Relaxed structures from a DFT study of Pb on Rh's site in Rh (Fm-3m)

They can include metastable forms and reference structures, such as a clean host or a free molecule. Learned potentials proposed many of the starting structures, and made any amorphous part.

A periodic cell (PbRh215), relaxed in r2SCAN:
216
Lattice="0 11.4064 11.4064 11.4064 0 11.4064 11.4064 11.4064 0" pbc="T T T"
Pb 0 0 0
Rh 1.951 1.951 0
Rh 3.822 3.822 0
Rh 5.703 5.703 0
Rh 7.585 7.585 0
Rh 9.455 9.455 0
Rh 3.811 1.907 1.907
Rh 1.907 3.811 1.907
Rh 5.707 3.803 1.903
Rh 3.803 5.707 1.903
Rh 7.603 5.699 1.903
Rh 5.699 7.603 1.903
Rh 9.499 7.595 1.907
Rh 7.595 9.499 1.907
Rh 1.951 0 1.951
Rh 0 1.951 1.951
Rh 11.406 9.455 1.951
Rh 9.455 11.406 1.951
Rh 3.822 0 3.822
Rh 1.907 1.907 3.811
Rh 5.707 1.903 3.803
Rh 0 3.822 3.822
Rh 3.804 3.804 3.804
Rh 7.604 3.802 3.802
Rh 1.903 5.707 3.803
Rh 5.703 5.703 3.803
Rh 9.503 5.699 3.803
Rh 3.802 7.604 3.802
Rh 7.603 7.603 3.804
Rh 11.406 7.585 3.822
Rh 5.699 9.503 3.803
Rh 9.499 9.499 3.811
Rh 7.585 11.406 3.822
Rh 11.406 11.406 3.801
Rh 5.703 0 5.703
Rh 3.803 1.903 5.707
Rh 7.603 1.903 5.699
Rh 1.903 3.803 5.707
Rh 5.703 3.803 5.703
Rh 9.503 3.803 5.699
Rh 0 5.703 5.703
Rh 3.803 5.703 5.703
Rh 7.603 5.703 5.703
Rh 11.406 5.703 5.703
Rh 1.903 7.603 5.699
Rh 5.703 7.603 5.703
Rh 9.503 7.603 5.707
Rh 13.31 7.603 5.707
Rh 3.803 9.503 5.699
Rh 7.603 9.503 5.707
Rh 11.406 9.505 5.705
Rh 15.21 9.503 5.707
Rh 5.703 11.406 5.703
Rh 9.505 11.406 5.705
Rh 13.308 11.406 5.705
Rh 7.603 13.31 5.707
Rh 11.406 13.308 5.705
Rh 9.503 15.21 5.707
Rh 7.585 0 7.585
Rh 5.699 1.903 7.603
Rh 9.499 1.907 7.595
Rh 3.802 3.802 7.604
Rh 7.603 3.804 7.603
Rh 11.406 3.822 7.585
Rh 1.903 5.699 7.603
Rh 5.703 5.703 7.603
Rh 9.503 5.707 7.603
Rh 13.31 5.707 7.603
Rh 0 7.585 7.585
Rh 3.804 7.603 7.603
Rh 7.604 7.604 7.604
Rh 11.406 7.606 7.606
Rh 15.209 7.604 7.604
Rh 1.907 9.499 7.595
Rh 5.707 9.503 7.603
Rh 9.506 9.506 7.605
Rh 13.307 9.506 7.605
Rh 17.106 9.503 7.603
Rh 3.822 11.406 7.585
Rh 7.606 11.406 7.606
Rh 11.406 11.406 7.606
Rh 15.206 11.406 7.606
Rh 5.707 13.31 7.603
Rh 9.506 13.307 7.605
Rh 13.307 13.307 7.605
Rh 7.604 15.209 7.604
Rh 11.406 15.206 7.606
Rh 9.503 17.106 7.603
Rh 9.455 0 9.455
Rh 7.595 1.907 9.499
Rh 11.406 1.951 9.455
Rh 5.699 3.803 9.503
Rh 9.499 3.811 9.499
Rh 3.803 5.699 9.503
Rh 7.603 5.707 9.503
Rh 11.406 5.705 9.505
Rh 15.21 5.707 9.503
Rh 1.907 7.595 9.499
Rh 5.707 7.603 9.503
Rh 9.506 7.605 9.506
Rh 13.307 7.605 9.506
Rh 17.106 7.603 9.503
Rh 0 9.455 9.455
Rh 3.811 9.499 9.499
Rh 7.605 9.506 9.506
Rh 11.406 9.506 9.506
Rh 15.208 9.506 9.506
Rh 1.951 11.406 9.455
Rh 5.705 11.406 9.505
Rh 9.506 11.406 9.506
Rh 13.307 11.406 9.506
Rh 17.108 11.406 9.505
Rh 7.605 13.307 9.506
Rh 11.406 13.307 9.506
Rh 15.208 13.307 9.506
Rh 5.707 15.21 9.503
Rh 9.506 15.208 9.506
Rh 13.307 15.208 9.506
Rh 7.603 17.106 9.503
Rh 11.406 17.108 9.505
Rh 9.455 1.951 11.406
Rh 7.585 3.822 11.406
Rh 11.406 3.801 11.406
Rh 5.703 5.703 11.406
Rh 9.505 5.705 11.406
Rh 13.308 5.705 11.406
Rh 3.822 7.585 11.406
Rh 7.606 7.606 11.406
Rh 11.406 7.606 11.406
Rh 15.206 7.606 11.406
Rh 1.951 9.455 11.406
Rh 5.705 9.505 11.406
Rh 9.506 9.506 11.406
Rh 13.307 9.506 11.406
Rh 17.108 9.505 11.406
Rh 3.801 11.406 11.406
Rh 7.606 11.406 11.406
Rh 11.406 11.406 11.406
Rh 15.207 11.406 11.406
Rh 19.012 11.406 11.406
Rh 5.705 13.308 11.406
Rh 9.506 13.307 11.406
Rh 13.307 13.307 11.406
Rh 17.108 13.308 11.406
Rh 7.606 15.206 11.406
Rh 11.406 15.207 11.406
Rh 15.206 15.206 11.406
Rh 9.505 17.108 11.406
Rh 13.308 17.108 11.406
Rh 11.406 19.012 11.406
Rh 7.603 5.707 13.31
Rh 11.406 5.705 13.308
Rh 5.707 7.603 13.31
Rh 9.506 7.605 13.307
Rh 13.307 7.605 13.307
Rh 7.605 9.506 13.307
Rh 11.406 9.506 13.307
Rh 15.208 9.506 13.307
Rh 5.705 11.406 13.308
Rh 9.506 11.406 13.307
Rh 13.307 11.406 13.307
Rh 17.108 11.406 13.308
Rh 7.605 13.307 13.307
Rh 11.406 13.307 13.307
Rh 15.208 13.307 13.307
Rh 19.002 13.314 13.314
Rh 9.506 15.208 13.307
Rh 13.307 15.208 13.307
Rh 17.106 15.21 13.31
Rh 20.906 15.218 13.314
Rh 11.406 17.108 13.308
Rh 15.21 17.106 13.31
Rh 13.314 19.002 13.314
Rh 15.218 20.906 13.314
Rh 9.503 5.707 15.21
Rh 7.604 7.604 15.209
Rh 11.406 7.606 15.206
Rh 5.707 9.503 15.21
Rh 9.506 9.506 15.208
Rh 13.307 9.506 15.208
Rh 7.606 11.406 15.206
Rh 11.406 11.406 15.207
Rh 15.206 11.406 15.206
Rh 9.506 13.307 15.208
Rh 13.307 13.307 15.208
Rh 17.106 13.31 15.21
Rh 20.906 13.314 15.218
Rh 11.406 15.206 15.206
Rh 15.209 15.209 15.209
Rh 19.009 15.21 15.21
Rh 13.31 17.106 15.21
Rh 17.11 17.11 15.21
Rh 15.21 19.009 15.21
Rh 13.314 20.906 15.218
Rh 9.503 7.603 17.106
Rh 7.603 9.503 17.106
Rh 11.406 9.505 17.108
Rh 9.505 11.406 17.108
Rh 13.308 11.406 17.108
Rh 11.406 13.308 17.108
Rh 15.21 13.31 17.106
Rh 13.31 15.21 17.106
Rh 17.11 15.21 17.11
Rh 15.21 17.11 17.11
Rh 19.009 17.11 17.11
Rh 17.11 19.009 17.11
Rh 11.406 11.406 19.012
Rh 13.314 13.314 19.002
Rh 15.21 15.21 19.009
Rh 17.11 17.11 19.009
Rh 19.009 19.009 19.009
Rh 20.906 20.906 19.002
Rh 15.218 13.314 20.906
Rh 13.314 15.218 20.906
Rh 20.906 19.002 20.906
Rh 19.002 20.906 20.906
